Relaxed structures: CdS/Hg0.5Zn0.5S0.3125Se0.6875 on InP(110)

Each layer is strained to the substrate's lattice, and an alloy is one quasirandom cell.

A superlattice of the two layers (Cd32Hg16S42Se22Zn16), relaxed in r2SCAN:
128
Lattice="8.3226 0 0 0 11.77 0 0 0 32.7497" pbc="T T T"
S 6.226 4.285 0.92
Cd 4.173 5.803 1.022
Cd 8.299 11.769 1.031
S 2.076 4.373 1.063
Cd 8.288 5.773 1.118
S 2.074 10.344 1.131
S 6.232 10.294 1.089
Cd 4.169 11.761 1.089
S 8.312 1.444 3.124
Cd 2.071 2.89 3.123
Cd 6.236 2.898 3.065
S 4.162 7.295 3.078
S 8.308 7.296 3.145
Cd 2.072 8.75 3.107
Cd 6.237 8.766 3.114
S 4.157 1.453 3.157
S 6.233 4.368 5.145
S 2.077 4.373 5.191
Cd 4.155 5.834 5.164
Cd 8.315 5.823 5.212
S 2.076 10.241 5.173
S 6.236 10.247 5.182
Cd 4.154 11.705 5.196
Cd 8.319 11.706 5.171
S 8.317 1.425 7.233
Cd 2.079 2.88 7.248
Cd 6.235 2.885 7.213
S 4.159 7.302 7.239
Cd 2.079 8.766 7.238
Cd 6.235 8.77 7.248
S 4.159 1.419 7.259
S 8.317 7.31 7.263
S 6.236 4.348 9.298
S 2.081 4.353 9.321
Cd 4.16 5.816 9.302
Cd 8.318 5.805 9.307
S 2.079 10.259 9.291
S 6.239 10.253 9.31
Cd 4.161 11.719 9.333
Cd 8.318 11.718 9.301
Cd 2.079 8.758 11.334
S 4.162 1.414 11.41
S 8.321 1.418 11.372
Cd 2.081 2.874 11.389
Cd 6.24 2.876 11.372
S 0 7.296 11.362
S 4.162 7.299 11.369
Cd 6.244 8.761 11.364
S 6.237 4.36 13.442
Cd 0.007 5.803 13.414
Cd 4.158 5.817 13.432
S 2.083 10.247 13.389
S 6.245 10.244 13.429
Cd 0.004 11.706 13.444
S 2.09 4.346 13.465
Cd 4.164 11.7 13.48
Cd 2.093 8.744 15.434
S 0.003 1.467 15.468
Cd 2.11 2.873 15.541
Cd 6.237 2.892 15.51
S 0.002 7.308 15.455
S 4.164 7.268 15.52
Cd 6.235 8.752 15.481
S 4.185 1.392 15.572
Zn 4.181 0.122 17.522
Hg 8.311 5.779 17.524
Se 2.207 10.444 17.452
Hg 8.279 0.069 17.648
Hg 4.184 5.808 17.636
Se 6.09 10.33 17.607
S 2.087 4.308 17.651
S 6.249 4.265 17.66
Se 4.156 1.585 19.507
Se 8.219 7.54 19.512
Zn 6.276 2.919 19.57
Zn 2.057 2.98 19.577
Hg 2.216 8.856 19.581
Zn 6.149 8.867 19.585
S 0.012 1.72 19.651
S 4.311 7.378 19.695
S 2.227 4.452 21.398
Se 6.252 10.533 21.401
Zn 4.2 0.15 21.5
Zn 8.287 0.225 21.458
Hg 0.01 5.759 21.496
Zn 4.135 5.835 21.463
Se 2.071 10.682 21.529
Se 6.098 4.33 21.582
Se 8.212 1.586 23.496
Hg 2.152 2.991 23.545
Se 4.152 7.229 23.48
Hg 6.216 8.94 23.52
Hg 2.124 8.953 23.54
Se 4.308 1.444 23.597
Zn 6.212 2.985 23.646
Se 0.017 7.362 23.605
Zn 4.188 0.133 25.671
Hg 8.27 0.12 25.738
S 6.236 4.192 25.654
Hg 8.278 5.742 25.701
Hg 4.195 5.801 25.717
Se 2.203 10.508 25.675
S 2.084 4.321 25.759
Se 6.091 10.361 25.765
Se 4.154 1.612 27.624
Zn 6.279 2.923 27.63
Zn 2.052 2.99 27.672
Se 8.208 7.533 27.667
Zn 6.148 8.863 27.718
S 0.012 1.735 27.778
S 4.312 7.374 27.772
Hg 2.202 8.835 27.755
S 2.223 4.475 29.49
Se 6.243 10.538 29.53
Zn 4.195 0.167 29.601
Zn 8.285 0.23 29.577
Se 6.102 4.345 29.641
Zn 4.135 5.855 29.557
Hg 0.01 5.773 29.673
Se 2.07 10.679 29.695
Se 8.2 1.558 31.635
Hg 2.114 3.014 31.63
Se 4.143 7.26 31.571
Se 4.288 1.492 31.661
Zn 6.213 3.005 31.715
Hg 6.209 8.948 31.651
Hg 2.113 8.97 31.723
Se 0.008 7.366 31.786
